Relaxed surfaces of N5Ti4Li2 (P-3m1)

Miller indices refer to the conventional cell with roughly a = 3.0 Å, c = 12.7 Å. A slab's termination, or an adsorbate's site, needn't be the most stable one. Unless it was free, the lattice is the bulk crystal's, which may come from another functional.

A (0001) slab (2 Li, 5 N and 4 Ti atoms), relaxed in r2SCAN with the first 3 atoms held:
11
Lattice="3.0178 0 0 -1.5089 2.6135 0 0 0 26.0083" pbc="T T F"
Ti 1.509 0.871 11.791
N 0 0 13.004
Ti 0 1.742 14.218
Li 0 1.742 7.257
N 1.509 0.871 8.214
Ti 0 0 9.321
N 0 1.742 10.571
N 1.509 0.871 15.437
Ti 0 0 16.687
N 0 1.742 17.795
Li 1.509 0.871 18.751

A (01-13) slab (10 Li, 25 N and 20 Ti atoms), relaxed in r2SCAN:
55
Lattice="3.0178 0 0 -1.5089 14.9457 0 0 0 25.0843" pbc="T T F"
Li 1.509 6.914 6.739
N 0 7.864 7.466
Ti 1.509 9.174 7.913
N 0 10.669 7.936
N 0 13.57 8.13
Ti 1.509 12.113 8.209
N 1.509 1.515 8.288
Ti 0 0.056 8.397
N 1.509 4.355 8.445
Ti 0 2.974 8.519
Li 0 5.648 8.483
Li 0 7.759 9.465
N 1.509 8.986 9.835
Ti 0 10.486 10.109
N 1.509 11.935 10.2
Ti 0 13.392 10.323
N 1.509 14.904 10.378
Ti 1.509 1.448 10.47
N 0 2.967 10.488
Ti 1.509 4.554 10.494
N 0 5.915 10.591
Li 1.509 7.114 10.975
Li 1.509 9.171 11.809
N 0 10.35 12.18
Ti 1.509 11.8 12.277
N 1.509 1.371 12.542
N 0 13.308 12.452
Ti 1.509 14.822 12.497
Ti 0 2.865 12.587
N 1.509 4.379 12.633
Ti 0 5.888 12.808
N 1.509 7.338 12.905
Li 0 8.517 13.275
Li 0 10.573 14.109
N 1.509 11.773 14.493
Ti 1.509 1.294 14.614
Ti 0 13.134 14.591
N 1.509 14.721 14.597
N 0 2.784 14.706
Ti 1.509 4.296 14.761
N 0 5.753 14.885
Ti 1.509 7.202 14.976
N 0 8.702 15.249
Li 1.509 9.929 15.62
Li 1.509 12.04 16.602
N 0 13.333 16.639
Ti 1.509 14.713 16.565
Ti 0 2.687 16.687
N 1.509 1.227 16.796
Ti 0 5.575 16.875
N 1.509 4.118 16.954
N 1.509 7.019 17.148
Ti 0 8.514 17.171
N 1.509 9.824 17.619
Li 0 10.774 18.345

A (01-14) slab (12 Li, 30 N and 24 Ti atoms), relaxed in r2SCAN:
66
Lattice="3.0178 0 0 0 16.4677 0 0 0 25.5132" pbc="T T F"
Li 0 8.215 7.012
Li 0 5.248 7.186
N 1.509 3.982 7.327
N 1.509 1.175 7.56
Ti 0 2.661 7.578
N 1.509 9.149 7.816
N 1.509 14.803 7.803
Ti 0 16.246 7.873
N 1.509 11.951 7.984
Ti 0 10.461 8.139
Ti 0 13.382 8.07
Li 1.509 7.109 9.047
N 0 5.806 9.224
Ti 1.509 4.422 9.328
N 0 2.908 9.533
Ti 1.509 1.44 9.744
Li 1.509 9.256 9.843
N 0 16.418 9.844
Ti 1.509 14.92 10.002
N 0 10.505 10.07
N 0 13.464 10.064
Ti 1.509 12.026 10.172
Ti 0 6.2 11.228
N 1.509 7.567 11.171
Li 0 8.805 11.407
N 1.509 4.644 11.46
Ti 0 3.104 11.609
N 1.509 1.628 11.825
Ti 0 0.136 11.955
Li 0 10.942 12.003
Ti 0 13.622 12.146
N 1.509 15.127 12.126
N 1.509 12.158 12.224
N 0 9.287 13.289
N 0 6.318 13.387
Ti 1.509 7.823 13.367
Li 1.509 10.503 13.511
Ti 1.509 4.841 13.558
N 0 3.349 13.689
Ti 1.509 1.873 13.904
N 0 0.333 14.053
Li 1.509 12.64 14.106
N 0 13.878 14.342
Ti 1.509 15.245 14.285
Ti 0 9.419 15.341
N 1.509 7.981 15.449
N 1.509 10.94 15.444
Ti 0 6.525 15.512
N 1.509 5.027 15.669
Li 0 12.189 15.67
Ti 0 3.537 15.769
N 1.509 2.07 15.98
Ti 0 0.555 16.185
N 1.509 15.639 16.289
Li 0 14.336 16.466
Ti 1.509 8.063 17.443
Ti 1.509 10.984 17.375
N 0 9.494 17.529
Ti 1.509 5.199 17.64
N 0 6.642 17.71
N 0 12.296 17.697
Ti 1.509 2.317 17.935
N 0 3.802 17.953
N 0 0.995 18.186
Li 1.509 16.197 18.327
Li 1.509 13.23 18.501
